Relaxed structures from a DFT study of SiMe3Cl adsorbed on bare rutile SnO2(110)

They can include metastable forms and reference structures, such as a clean host or a free molecule. Learned potentials proposed many of the starting structures, and made any amorphous part.

A slab (C3ClH9O96SiSn48), relaxed in r2SCAN+rVV10 with the first 72 atoms held:
158
Lattice="11.7086 0 0 4.0184 10.9974 0 0 0 34" pbc="T T F"
O 7.163 0.916 5
O 9.784 2.749 5
O 12.405 4.582 5
O 3.318 6.415 5
O 5.939 8.248 5
O 8.56 10.081 5
Sn 5.852 0 6.164
Sn 8.473 1.833 6.164
Sn 11.095 3.666 6.164
Sn 13.716 5.498 6.164
Sn 4.628 7.331 6.164
Sn 7.25 9.164 6.164
O 9.682 0.104 6.285
O 4.644 1.728 6.286
O 12.303 1.937 6.285
O 7.265 3.561 6.286
O 3.216 3.77 6.285
O 9.886 5.394 6.286
O 5.837 5.603 6.285
O 12.507 7.226 6.286
O 8.458 7.436 6.285
O 3.42 9.059 6.286
O 11.079 9.269 6.285
O 6.041 10.892 6.286
Sn 11.706 0 6.57
Sn 2.619 1.833 6.57
Sn 5.24 3.666 6.57
Sn 7.861 5.498 6.57
Sn 10.482 7.331 6.57
Sn 13.104 9.164 6.57
O 7.163 0.916 7.616
O 9.784 2.749 7.616
O 12.405 4.582 7.616
O 3.318 6.415 7.616
O 5.939 8.248 7.616
O 8.56 10.08 7.616
O 11.706 0 8.556
O 2.619 1.833 8.556
O 5.24 3.666 8.556
O 7.861 5.499 8.556
O 10.482 7.332 8.556
O 13.103 9.165 8.556
Sn 7.163 0.916 9.634
Sn 9.784 2.749 9.634
Sn 12.405 4.582 9.634
Sn 3.317 6.415 9.634
Sn 5.939 8.248 9.634
Sn 8.56 10.081 9.634
O 9.226 0.756 9.745
O 5.099 1.077 9.744
O 11.848 2.589 9.745
O 7.72 2.91 9.744
O 2.76 4.421 9.745
O 10.341 4.743 9.744
O 5.381 6.254 9.745
O 12.962 6.576 9.744
O 8.002 8.087 9.745
O 3.875 8.409 9.744
O 10.623 9.92 9.745
O 6.496 10.242 9.744
Sn 1.308 0.916 9.898
Sn 3.929 2.749 9.898
Sn 6.551 4.582 9.898
Sn 9.172 6.415 9.898
Sn 11.793 8.248 9.898
Sn 14.414 10.081 9.898
O 11.706 0 11.166
O 2.619 1.833 11.166
O 5.24 3.666 11.166
O 7.861 5.498 11.166
O 10.482 7.331 11.166
O 13.104 9.164 11.166
O 7.174 0.923 11.719
O 9.787 2.75 11.731
O 12.395 4.573 11.723
O 3.315 6.413 11.714
O 5.94 8.248 11.717
O 8.559 10.08 11.715
Sn 5.855 0.001 12.97
Sn 8.482 1.838 13.01
Sn 11.088 3.661 13.02
Sn 13.711 5.494 12.979
Sn 4.628 7.33 12.979
Sn 7.25 9.164 12.984
O 9.644 0.157 13.149
O 4.683 1.671 13.133
O 7.302 3.507 13.145
O 3.177 3.824 13.141
O 5.796 5.66 13.137
O 12.545 7.171 13.139
O 8.418 7.494 13.139
O 3.459 9.002 13.135
O 11.04 9.325 13.136
O 6.081 10.835 13.137
Sn 2.622 1.831 13.244
O 12.267 1.989 13.155
Sn 5.24 3.665 13.247
O 9.923 5.341 13.151
Sn 7.86 5.498 13.248
Sn 10.482 7.333 13.248
Sn 13.104 9.162 13.249
Sn 15.725 10.995 13.247
O 7.148 0.907 14.318
O 12.416 4.59 14.329
O 3.32 6.421 14.316
O 5.939 8.249 14.328
O 8.561 10.082 14.323
O 9.779 2.746 14.369
O 2.643 1.81 15.264
O 5.236 3.666 15.266
O 7.843 5.518 15.265
O 10.474 7.356 15.268
O 13.109 9.149 15.269
O 4.032 10.967 15.265
Sn 7.155 0.909 16.296
Sn 12.411 4.586 16.318
Sn 3.324 6.42 16.295
Sn 5.943 8.247 16.308
Sn 8.56 10.078 16.303
Sn 9.782 2.746 16.394
O 9.171 0.785 16.541
O 11.825 2.641 16.534
O 10.387 4.702 16.532
O 5.13 1.015 16.614
O 7.73 2.843 16.551
O 2.738 4.482 16.564
O 5.346 6.311 16.603
O 13.015 6.528 16.59
O 7.968 8.143 16.613
O 3.92 8.357 16.613
O 10.58 9.968 16.611
O 6.537 10.187 16.616
Sn 1.306 0.92 16.681
Sn 3.93 2.753 16.708
Sn 6.552 4.575 16.711
Sn 9.177 6.407 16.697
Sn 11.798 8.243 16.715
Sn 14.409 10.084 16.713
O 11.7 0.028 17.878
O 2.58 1.875 17.881
O 5.233 3.67 17.888
O 7.87 5.491 17.878
O 10.508 7.286 17.887
O 13.106 9.162 17.891
H 12.935 3.71 18.625
H 11.748 5.147 18.76
Cl 9.567 2.719 19.079
C 12.344 4.377 19.268
H 13.063 4.908 19.898
H 0.531 1.107 19.956
Si 11.232 3.306 20.31
C 12.034 1.732 20.83
H 9.902 5.156 21.224
H 1.27 1.94 21.339
H 11.39 1.168 21.507
C 10.404 4.283 21.645
H 9.664 3.682 22.176
H 11.146 4.628 22.369

A slab (C3ClH9O96SiSn48), relaxed in r2SCAN+rVV10 with the first 72 atoms held:
158
Lattice="11.7086 0 0 4.0184 10.9974 0 0 0 34" pbc="T T F"
O 7.163 0.916 5
O 9.784 2.749 5
O 12.405 4.582 5
O 3.318 6.415 5
O 5.939 8.248 5
O 8.56 10.081 5
Sn 5.852 0 6.164
Sn 8.473 1.833 6.164
Sn 11.095 3.666 6.164
Sn 13.716 5.498 6.164
Sn 4.628 7.331 6.164
Sn 7.25 9.164 6.164
O 9.682 0.104 6.285
O 4.644 1.728 6.286
O 12.303 1.937 6.285
O 7.265 3.561 6.286
O 3.216 3.77 6.285
O 9.886 5.394 6.286
O 5.837 5.603 6.285
O 12.507 7.226 6.286
O 8.458 7.436 6.285
O 3.42 9.059 6.286
O 11.079 9.269 6.285
O 6.041 10.892 6.286
Sn 11.706 0 6.57
Sn 2.619 1.833 6.57
Sn 5.24 3.666 6.57
Sn 7.861 5.498 6.57
Sn 10.482 7.331 6.57
Sn 13.104 9.164 6.57
O 7.163 0.916 7.616
O 9.784 2.749 7.616
O 12.405 4.582 7.616
O 3.318 6.415 7.616
O 5.939 8.248 7.616
O 8.56 10.08 7.616
O 11.706 0 8.556
O 2.619 1.833 8.556
O 5.24 3.666 8.556
O 7.861 5.499 8.556
O 10.482 7.332 8.556
O 13.103 9.165 8.556
Sn 7.163 0.916 9.634
Sn 9.784 2.749 9.634
Sn 12.405 4.582 9.634
Sn 3.317 6.415 9.634
Sn 5.939 8.248 9.634
Sn 8.56 10.081 9.634
O 9.226 0.756 9.745
O 5.099 1.077 9.744
O 11.848 2.589 9.745
O 7.72 2.91 9.744
O 2.76 4.421 9.745
O 10.341 4.743 9.744
O 5.381 6.254 9.745
O 12.962 6.576 9.744
O 8.002 8.087 9.745
O 3.875 8.409 9.744
O 10.623 9.92 9.745
O 6.496 10.242 9.744
Sn 1.308 0.916 9.898
Sn 3.929 2.749 9.898
Sn 6.551 4.582 9.898
Sn 9.172 6.415 9.898
Sn 11.793 8.248 9.898
Sn 14.414 10.081 9.898
O 11.706 0 11.166
O 2.619 1.833 11.166
O 5.24 3.666 11.166
O 7.861 5.498 11.166
O 10.482 7.331 11.166
O 13.104 9.164 11.166
O 7.162 0.916 11.715
O 9.795 2.756 11.719
O 12.408 4.583 11.731
O 3.307 6.406 11.723
O 5.937 8.246 11.714
O 8.561 10.082 11.717
Sn 5.853 0 12.983
Sn 8.476 1.835 12.971
Sn 11.103 3.671 13.01
Sn 13.709 5.494 13.021
Sn 4.623 7.328 12.979
Sn 7.249 9.164 12.979
O 9.643 0.161 13.136
O 4.684 1.671 13.137
O 12.265 1.99 13.148
O 7.304 3.505 13.134
O 9.923 5.34 13.145
O 5.798 5.658 13.141
O 8.417 7.493 13.137
O 3.457 9.004 13.139
O 11.039 9.327 13.138
O 6.08 10.835 13.135
Sn 2.619 1.831 13.247
Sn 5.242 3.665 13.244
O 3.179 3.822 13.155
Sn 7.861 5.498 13.247
O 12.544 7.175 13.151
Sn 10.481 7.332 13.248
Sn 13.104 9.166 13.248
Sn 15.725 10.996 13.249
O 7.164 0.918 14.323
O 9.77 2.74 14.318
O 3.328 6.424 14.329
O 5.941 8.254 14.316
O 8.56 10.082 14.327
O 12.4 4.579 14.369
O 2.634 1.804 15.265
O 5.264 3.644 15.264
O 7.856 5.5 15.266
O 10.464 7.352 15.265
O 13.095 9.19 15.268
O 4.02 10.984 15.269
Sn 7.162 0.914 16.303
Sn 9.777 2.743 16.296
Sn 3.323 6.42 16.318
Sn 5.945 8.254 16.295
Sn 8.564 10.081 16.308
Sn 12.402 4.58 16.395
O 11.792 2.619 16.543
O 2.737 4.475 16.535
O 13.008 6.536 16.531
O 9.182 0.805 16.612
O 5.14 1.023 16.616
O 7.751 2.849 16.613
O 10.35 4.677 16.552
O 5.358 6.316 16.564
O 7.966 8.145 16.603
O 3.927 8.361 16.589
O 10.588 9.977 16.613
O 6.541 10.191 16.612
Sn 1.303 0.92 16.713
Sn 3.927 2.754 16.681
Sn 6.551 4.586 16.708
Sn 9.172 6.409 16.711
Sn 11.797 8.241 16.697
Sn 14.419 10.077 16.715
O 2.613 1.861 17.878
O 5.202 3.708 17.881
O 7.853 5.504 17.888
O 10.492 7.324 17.877
O 13.129 9.12 17.887
O 4.019 10.995 17.891
H 3.849 5.557 18.624
H 2.657 6.99 18.762
Cl 12.189 4.559 19.081
C 3.255 6.221 19.268
H 3.147 2.942 19.944
H 3.974 6.752 19.899
Si 2.149 5.143 20.309
C 2.953 3.567 20.82
H 12.529 6.989 21.232
H 3.906 3.773 21.315
H 2.317 3.004 21.505
C 13.034 6.116 21.65
H 12.298 5.514 22.184
H 13.78 6.462 22.37

A slab (C3ClH9O96SiSn48), relaxed in r2SCAN+rVV10 with the first 72 atoms held:
158
Lattice="11.7086 0 0 4.0184 10.9974 0 0 0 34" pbc="T T F"
O 7.163 0.916 5
O 9.784 2.749 5
O 12.405 4.582 5
O 3.318 6.415 5
O 5.939 8.248 5
O 8.56 10.081 5
Sn 5.852 0 6.164
Sn 8.473 1.833 6.164
Sn 11.095 3.666 6.164
Sn 13.716 5.498 6.164
Sn 4.628 7.331 6.164
Sn 7.25 9.164 6.164
O 9.682 0.104 6.285
O 4.644 1.728 6.286
O 12.303 1.937 6.285
O 7.265 3.561 6.286
O 3.216 3.77 6.285
O 9.886 5.394 6.286
O 5.837 5.603 6.285
O 12.507 7.226 6.286
O 8.458 7.436 6.285
O 3.42 9.059 6.286
O 11.079 9.269 6.285
O 6.041 10.892 6.286
Sn 11.706 0 6.57
Sn 2.619 1.833 6.57
Sn 5.24 3.666 6.57
Sn 7.861 5.498 6.57
Sn 10.482 7.331 6.57
Sn 13.104 9.164 6.57
O 7.163 0.916 7.616
O 9.784 2.749 7.616
O 12.405 4.582 7.616
O 3.318 6.415 7.616
O 5.939 8.248 7.616
O 8.56 10.08 7.616
O 11.706 0 8.556
O 2.619 1.833 8.556
O 5.24 3.666 8.556
O 7.861 5.499 8.556
O 10.482 7.332 8.556
O 13.103 9.165 8.556
Sn 7.163 0.916 9.634
Sn 9.784 2.749 9.634
Sn 12.405 4.582 9.634
Sn 3.317 6.415 9.634
Sn 5.939 8.248 9.634
Sn 8.56 10.081 9.634
O 9.226 0.756 9.745
O 5.099 1.077 9.744
O 11.848 2.589 9.745
O 7.72 2.91 9.744
O 2.76 4.421 9.745
O 10.341 4.743 9.744
O 5.381 6.254 9.745
O 12.962 6.576 9.744
O 8.002 8.087 9.745
O 3.875 8.409 9.744
O 10.623 9.92 9.745
O 6.496 10.242 9.744
Sn 1.308 0.916 9.898
Sn 3.929 2.749 9.898
Sn 6.551 4.582 9.898
Sn 9.172 6.415 9.898
Sn 11.793 8.248 9.898
Sn 14.414 10.081 9.898
O 11.706 0 11.166
O 2.619 1.833 11.166
O 5.24 3.666 11.166
O 7.861 5.498 11.166
O 10.482 7.331 11.166
O 13.104 9.164 11.166
O 7.175 0.923 11.723
O 9.782 2.746 11.731
O 12.394 4.575 11.719
O 3.318 6.416 11.714
O 5.938 8.248 11.717
O 8.562 10.082 11.714
Sn 5.857 0.003 12.979
Sn 8.48 1.838 13.02
Sn 11.086 3.66 13.01
Sn 13.713 5.496 12.971
Sn 4.628 7.331 12.983
Sn 7.25 9.165 12.979
O 4.683 1.674 13.139
O 12.266 1.991 13.148
O 3.176 3.826 13.136
O 9.923 5.34 13.145
O 5.796 5.661 13.138
O 12.546 7.17 13.133
O 8.418 7.494 13.136
O 3.46 9.002 13.137
O 11.041 9.324 13.14
O 6.081 10.836 13.135
Sn 0 0 13.247
O 9.645 0.156 13.154
Sn 2.62 1.832 13.249
O 7.301 3.509 13.151
Sn 5.238 3.666 13.248
Sn 7.861 5.5 13.248
Sn 10.482 7.331 13.247
Sn 13.104 9.162 13.244
O 7.151 0.909 14.329
O 12.418 4.593 14.318
O 3.315 6.415 14.323
O 5.937 8.248 14.327
O 8.554 10.081 14.316
O 9.788 2.753 14.369
O 2.63 1.825 15.268
O 5.219 3.683 15.268
O 7.848 5.524 15.265
O 10.483 7.337 15.266
O 13.116 9.135 15.264
O 4.038 10.974 15.265
Sn 7.156 0.914 16.317
Sn 12.414 4.587 16.296
Sn 3.32 6.415 16.303
Sn 5.937 8.245 16.308
Sn 8.552 10.078 16.295
Sn 9.787 2.752 16.394
O 9.184 0.797 16.535
O 11.838 2.652 16.544
O 7.741 2.855 16.529
O 5.125 1.012 16.588
O 2.729 4.48 16.611
O 10.4 4.712 16.551
O 5.34 6.307 16.612
O 13.009 6.527 16.614
O 7.96 8.141 16.603
O 3.911 8.352 16.615
O 10.573 9.964 16.563
O 6.528 10.182 16.611
Sn 1.307 0.923 16.713
Sn 3.931 2.744 16.715
Sn 6.556 4.576 16.697
Sn 9.177 6.413 16.711
Sn 11.789 8.249 16.708
Sn 14.41 10.085 16.681
O 11.682 0.016 17.878
O 2.621 1.83 17.891
O 5.274 3.626 17.886
O 7.864 5.488 17.877
O 10.48 7.341 17.888
O 13.076 9.217 17.881
H 7.779 0.132 18.62
H 6.84 1.743 18.759
Cl 9.878 2.947 19.081
C 7.359 0.917 19.264
H 6.613 0.424 19.895
H 14.49 10.886 19.952
Si 8.749 1.586 20.307
C 9.949 0.289 20.825
H 7.476 3.476 21.218
H 13.445 10.465 21.321
H 10.694 0.695 21.511
C 8.116 2.701 21.642
H 8.933 3.183 22.18
H 7.529 2.124 22.361

A slab (C3ClH9O96SiSn48), relaxed in r2SCAN+rVV10 with the first 72 atoms held:
158
Lattice="11.7086 0 0 4.0184 10.9974 0 0 0 34" pbc="T T F"
O 7.163 0.916 5
O 9.784 2.749 5
O 12.405 4.582 5
O 3.318 6.415 5
O 5.939 8.248 5
O 8.56 10.081 5
Sn 5.852 0 6.164
Sn 8.473 1.833 6.164
Sn 11.095 3.666 6.164
Sn 13.716 5.498 6.164
Sn 4.628 7.331 6.164
Sn 7.25 9.164 6.164
O 9.682 0.104 6.285
O 4.644 1.728 6.286
O 12.303 1.937 6.285
O 7.265 3.561 6.286
O 3.216 3.77 6.285
O 9.886 5.394 6.286
O 5.837 5.603 6.285
O 12.507 7.226 6.286
O 8.458 7.436 6.285
O 3.42 9.059 6.286
O 11.079 9.269 6.285
O 6.041 10.892 6.286
Sn 11.706 0 6.57
Sn 2.619 1.833 6.57
Sn 5.24 3.666 6.57
Sn 7.861 5.498 6.57
Sn 10.482 7.331 6.57
Sn 13.104 9.164 6.57
O 7.163 0.916 7.616
O 9.784 2.749 7.616
O 12.405 4.582 7.616
O 3.318 6.415 7.616
O 5.939 8.248 7.616
O 8.56 10.08 7.616
O 11.706 0 8.556
O 2.619 1.833 8.556
O 5.24 3.666 8.556
O 7.861 5.499 8.556
O 10.482 7.332 8.556
O 13.103 9.165 8.556
Sn 7.163 0.916 9.634
Sn 9.784 2.749 9.634
Sn 12.405 4.582 9.634
Sn 3.317 6.415 9.634
Sn 5.939 8.248 9.634
Sn 8.56 10.081 9.634
O 9.226 0.756 9.745
O 5.099 1.077 9.744
O 11.848 2.589 9.745
O 7.72 2.91 9.744
O 2.76 4.421 9.745
O 10.341 4.743 9.744
O 5.381 6.254 9.745
O 12.962 6.576 9.744
O 8.002 8.087 9.745
O 3.875 8.409 9.744
O 10.623 9.92 9.745
O 6.496 10.242 9.744
Sn 1.308 0.916 9.898
Sn 3.929 2.749 9.898
Sn 6.551 4.582 9.898
Sn 9.172 6.415 9.898
Sn 11.793 8.248 9.898
Sn 14.414 10.081 9.898
O 11.706 0 11.166
O 2.619 1.833 11.166
O 5.24 3.666 11.166
O 7.861 5.498 11.166
O 10.482 7.331 11.166
O 13.104 9.164 11.166
O 7.175 0.923 11.723
O 9.782 2.746 11.731
O 12.394 4.574 11.719
O 3.318 6.416 11.715
O 5.938 8.247 11.717
O 8.562 10.082 11.714
Sn 5.857 0.003 12.979
Sn 8.479 1.837 13.021
Sn 11.086 3.66 13.01
Sn 13.713 5.496 12.971
Sn 4.628 7.331 12.983
Sn 7.25 9.164 12.979
O 4.683 1.673 13.139
O 12.266 1.991 13.148
O 3.176 3.826 13.136
O 9.923 5.34 13.145
O 5.795 5.66 13.139
O 12.546 7.17 13.133
O 8.418 7.494 13.137
O 3.46 9.002 13.137
O 11.041 9.324 13.14
O 6.081 10.835 13.135
Sn -0.001 -0.001 13.247
O 9.645 0.156 13.155
Sn 2.62 1.832 13.249
O 7.301 3.508 13.151
Sn 5.238 3.666 13.248
Sn 7.861 5.499 13.248
Sn 10.482 7.331 13.247
Sn 13.104 9.162 13.244
O 7.151 0.909 14.329
O 12.418 4.592 14.318
O 3.315 6.414 14.323
O 5.937 8.248 14.327
O 8.554 10.081 14.316
O 9.788 2.752 14.369
O 2.63 1.823 15.269
O 5.219 3.682 15.268
O 7.848 5.523 15.265
O 10.483 7.336 15.266
O 13.116 9.134 15.264
O 4.038 10.973 15.265
Sn 7.155 0.913 16.318
Sn 12.413 4.586 16.296
Sn 3.319 6.414 16.303
Sn 5.937 8.244 16.308
Sn 8.552 10.077 16.295
Sn 9.786 2.751 16.395
O 9.183 0.796 16.536
O 11.838 2.651 16.544
O 7.741 2.854 16.53
O 5.125 1.011 16.589
O 2.729 4.479 16.611
O 10.4 4.711 16.551
O 5.34 6.307 16.612
O 13.008 6.526 16.614
O 7.96 8.14 16.603
O 3.911 8.351 16.616
O 10.573 9.963 16.563
O 6.528 10.182 16.612
Sn 1.307 0.922 16.713
Sn 3.931 2.743 16.715
Sn 6.555 4.575 16.697
Sn 9.177 6.412 16.711
Sn 11.789 8.248 16.708
Sn 14.41 10.084 16.682
O 11.681 0.015 17.878
O 2.62 1.829 17.891
O 5.273 3.626 17.887
O 7.864 5.487 17.877
O 10.479 7.34 17.888
O 13.076 9.215 17.881
H 7.777 0.127 18.622
H 6.843 1.741 18.758
Cl 9.876 2.946 19.081
C 7.359 0.914 19.265
H 6.611 0.424 19.895
H 14.491 10.881 19.939
Si 8.752 1.578 20.307
C 9.953 0.278 20.816
H 7.477 3.461 21.236
H 13.448 10.452 21.308
H 10.7 0.679 21.503
C 8.122 2.684 21.65
H 8.94 3.165 22.188
H 7.539 2.1 22.368

A slab (C3ClH9O96SiSn48), relaxed in r2SCAN+rVV10 with the first 72 atoms held:
158
Lattice="11.7086 0 0 4.0184 10.9974 0 0 0 34" pbc="T T F"
O 7.163 0.916 5
O 9.784 2.749 5
O 12.405 4.582 5
O 3.318 6.415 5
O 5.939 8.248 5
O 8.56 10.081 5
Sn 5.852 0 6.164
Sn 8.473 1.833 6.164
Sn 11.095 3.666 6.164
Sn 13.716 5.498 6.164
Sn 4.628 7.331 6.164
Sn 7.25 9.164 6.164
O 9.682 0.104 6.285
O 4.644 1.728 6.286
O 12.303 1.937 6.285
O 7.265 3.561 6.286
O 3.216 3.77 6.285
O 9.886 5.394 6.286
O 5.837 5.603 6.285
O 12.507 7.226 6.286
O 8.458 7.436 6.285
O 3.42 9.059 6.286
O 11.079 9.269 6.285
O 6.041 10.892 6.286
Sn 11.706 0 6.57
Sn 2.619 1.833 6.57
Sn 5.24 3.666 6.57
Sn 7.861 5.498 6.57
Sn 10.482 7.331 6.57
Sn 13.104 9.164 6.57
O 7.163 0.916 7.616
O 9.784 2.749 7.616
O 12.405 4.582 7.616
O 3.318 6.415 7.616
O 5.939 8.248 7.616
O 8.56 10.08 7.616
O 11.706 0 8.556
O 2.619 1.833 8.556
O 5.24 3.666 8.556
O 7.861 5.499 8.556
O 10.482 7.332 8.556
O 13.103 9.165 8.556
Sn 7.163 0.916 9.634
Sn 9.784 2.749 9.634
Sn 12.405 4.582 9.634
Sn 3.317 6.415 9.634
Sn 5.939 8.248 9.634
Sn 8.56 10.081 9.634
O 9.226 0.756 9.745
O 5.099 1.077 9.744
O 11.848 2.589 9.745
O 7.72 2.91 9.744
O 2.76 4.421 9.745
O 10.341 4.743 9.744
O 5.381 6.254 9.745
O 12.962 6.576 9.744
O 8.002 8.087 9.745
O 3.875 8.409 9.744
O 10.623 9.92 9.745
O 6.496 10.242 9.744
Sn 1.308 0.916 9.898
Sn 3.929 2.749 9.898
Sn 6.551 4.582 9.898
Sn 9.172 6.415 9.898
Sn 11.793 8.248 9.898
Sn 14.414 10.081 9.898
O 11.706 0 11.166
O 2.619 1.833 11.166
O 5.24 3.666 11.166
O 7.861 5.498 11.166
O 10.482 7.331 11.166
O 13.104 9.164 11.166
O 7.163 0.918 11.717
O 9.782 2.75 11.717
O 12.409 4.588 11.717
O 3.322 6.422 11.726
O 5.931 8.246 11.726
O 8.553 10.079 11.717
Sn 5.85 0 12.978
Sn 8.472 1.834 12.985
Sn 11.095 3.667 12.978
Sn 2.011 5.503 12.993
Sn 4.628 7.332 13.016
Sn 7.244 9.162 12.994
O 9.641 0.163 13.136
O 4.682 1.672 13.138
O 12.263 1.995 13.133
O 7.304 3.504 13.139
O 3.177 3.826 13.14
O 9.925 5.338 13.138
O 5.799 5.657 13.15
O 12.544 7.173 13.146
O 8.419 7.491 13.14
O 11.038 9.326 13.133
O 6.078 10.839 13.146
Sn 11.705 0.003 13.246
Sn 2.618 1.834 13.248
Sn 5.239 3.665 13.248
Sn 7.862 5.499 13.248
Sn 10.481 7.333 13.248
O 3.456 9.008 13.156
Sn 13.101 9.166 13.246
O 7.164 0.916 14.328
O 9.784 2.748 14.328
O 12.397 4.574 14.321
O 3.311 6.407 14.346
O 5.949 8.251 14.346
O 8.57 10.085 14.321
O 11.69 0.033 15.264
O 2.614 1.84 15.266
O 5.249 3.644 15.266
O 7.878 5.483 15.266
O 10.477 7.338 15.266
O 13.078 9.192 15.264
Sn 7.164 0.92 16.31
Sn 9.779 2.749 16.31
Sn 12.395 4.577 16.301
Sn 3.31 6.41 16.348
Sn 5.946 8.253 16.349
Sn 8.568 10.089 16.301
O 5.345 6.307 16.54
O 3.908 8.36 16.523
O 9.188 0.811 16.623
O 5.143 1.029 16.607
O 11.8 2.639 16.617
O 7.757 2.857 16.615
O 2.702 4.464 16.579
O 10.371 4.685 16.608
O 12.979 6.514 16.555
O 7.983 8.156 16.579
O 10.593 9.982 16.617
O 6.548 10.205 16.555
Sn 1.312 0.916 16.71
Sn 3.923 2.753 16.714
Sn 6.545 4.59 16.697
Sn 9.17 6.423 16.714
Sn 11.793 8.245 16.71
Sn 14.418 10.076 16.685
O 2.619 1.828 17.886
O 5.211 3.713 17.878
O 7.826 5.542 17.878
O 10.487 7.329 17.887
O 13.147 9.117 17.878
O 4.046 10.941 17.878
H 2.804 7.231 18.62
H 5.341 9.01 18.617
H 3.974 5.766 18.726
H 6.32 7.411 18.725
C 3.352 6.509 19.247
C 5.834 8.249 19.245
H 2.597 5.953 19.806
H 6.614 8.771 19.803
Si 4.469 7.558 20.33
H 14.773 9.547 20.377
C 3.518 8.915 21.146
Cl 5.339 6.321 21.726
H 14.432 8.516 21.778
H 4.17 9.536 21.763

A slab (C3ClH9O96SiSn48), relaxed in r2SCAN+rVV10 with the first 72 atoms held:
158
Lattice="11.7086 0 0 4.0184 10.9974 0 0 0 34" pbc="T T F"
O 7.163 0.916 5
O 9.784 2.749 5
O 12.405 4.582 5
O 3.318 6.415 5
O 5.939 8.248 5
O 8.56 10.081 5
Sn 5.852 0 6.164
Sn 8.473 1.833 6.164
Sn 11.095 3.666 6.164
Sn 13.716 5.498 6.164
Sn 4.628 7.331 6.164
Sn 7.25 9.164 6.164
O 9.682 0.104 6.285
O 4.644 1.728 6.286
O 12.303 1.937 6.285
O 7.265 3.561 6.286
O 3.216 3.77 6.285
O 9.886 5.394 6.286
O 5.837 5.603 6.285
O 12.507 7.226 6.286
O 8.458 7.436 6.285
O 3.42 9.059 6.286
O 11.079 9.269 6.285
O 6.041 10.892 6.286
Sn 11.706 0 6.57
Sn 2.619 1.833 6.57
Sn 5.24 3.666 6.57
Sn 7.861 5.498 6.57
Sn 10.482 7.331 6.57
Sn 13.104 9.164 6.57
O 7.163 0.916 7.616
O 9.784 2.749 7.616
O 12.405 4.582 7.616
O 3.318 6.415 7.616
O 5.939 8.248 7.616
O 8.56 10.08 7.616
O 11.706 0 8.556
O 2.619 1.833 8.556
O 5.24 3.666 8.556
O 7.861 5.499 8.556
O 10.482 7.332 8.556
O 13.103 9.165 8.556
Sn 7.163 0.916 9.634
Sn 9.784 2.749 9.634
Sn 12.405 4.582 9.634
Sn 3.317 6.415 9.634
Sn 5.939 8.248 9.634
Sn 8.56 10.081 9.634
O 9.226 0.756 9.745
O 5.099 1.077 9.744
O 11.848 2.589 9.745
O 7.72 2.91 9.744
O 2.76 4.421 9.745
O 10.341 4.743 9.744
O 5.381 6.254 9.745
O 12.962 6.576 9.744
O 8.002 8.087 9.745
O 3.875 8.409 9.744
O 10.623 9.92 9.745
O 6.496 10.242 9.744
Sn 1.308 0.916 9.898
Sn 3.929 2.749 9.898
Sn 6.551 4.582 9.898
Sn 9.172 6.415 9.898
Sn 11.793 8.248 9.898
Sn 14.414 10.081 9.898
O 11.706 0 11.166
O 2.619 1.833 11.166
O 5.24 3.666 11.166
O 7.861 5.498 11.166
O 10.482 7.331 11.166
O 13.104 9.164 11.166
O 7.166 0.9 11.713
O 9.807 2.773 11.724
O 12.4 4.588 11.75
O 3.286 6.401 11.724
O 5.952 8.239 11.713
O 8.568 10.069 11.721
Sn 8.482 1.838 12.958
Sn 4.62 7.324 12.958
Sn 7.25 9.164 12.99
Sn 9.87 10.996 12.991
O 9.647 0.163 13.125
O 4.686 1.668 13.125
O 7.301 3.501 13.114
Sn 11.116 3.676 13.058
Sn 13.697 5.482 13.058
O 5.793 5.655 13.125
O 3.462 9.005 13.114
O 6.082 10.831 13.125
O 12.269 1.986 13.157
Sn 5.24 3.661 13.246
O 3.18 3.818 13.157
O 9.921 5.35 13.175
Sn 7.853 5.491 13.224
O 12.535 7.178 13.175
Sn 10.484 7.329 13.249
O 8.426 7.492 13.167
Sn 13.113 9.169 13.225
O 11.037 9.318 13.166
Sn 4.02 10.995 13.246
Sn 2.622 1.828 13.253
O 7.167 0.921 14.316
O 9.752 2.741 14.315
O 3.335 6.441 14.315
O 5.932 8.245 14.316
O 8.555 10.088 14.339
O 12.402 4.585 14.433
O 7.81 5.487 15.233
O 13.13 9.208 15.234
O 2.656 1.777 15.267
O 5.271 3.628 15.262
O 10.471 7.346 15.317
O 4.039 10.954 15.263
Sn 7.167 0.914 16.296
Sn 9.776 2.75 16.295
Sn 3.317 6.422 16.295
Sn 5.938 8.242 16.296
Sn 8.552 10.09 16.327
O 11.772 2.594 16.477
O 2.779 4.494 16.476
Sn 12.415 4.567 16.541
O 10.322 4.698 16.494
O 13.008 6.577 16.494
O 9.182 0.805 16.59
O 5.157 1.012 16.635
O 7.755 2.852 16.611
O 5.348 6.311 16.589
Sn 9.127 6.367 16.6
O 7.984 8.124 16.558
Sn 11.851 8.272 16.602
O 3.916 8.354 16.612
O 10.593 9.949 16.563
O 6.535 10.164 16.636
Sn 1.3 0.924 16.711
Sn 3.923 2.759 16.71
Sn 6.528 4.566 16.711
Sn 14.435 10.095 16.712
O 7.847 5.529 17.848
O 13.078 9.186 17.85
O 0.004 -0.001 17.892
O 2.617 1.834 17.869
O 5.237 3.658 17.892
O 10.455 7.364 17.921
Cl 12.39 4.603 18.911
H 8.115 9.1 19.006
H 9.584 10.139 19.004
C 9.071 9.306 19.5
Si 10.158 7.773 19.558
H 8.304 6.163 19.987
H 12.287 8.995 19.989
H 9.883 5.469 20.355
C 9.285 6.381 20.406
H 12.422 7.275 20.355
C 11.758 8.14 20.409
H 8.819 9.662 20.502
H 9.17 6.645 21.462
H 11.547 8.335 21.464
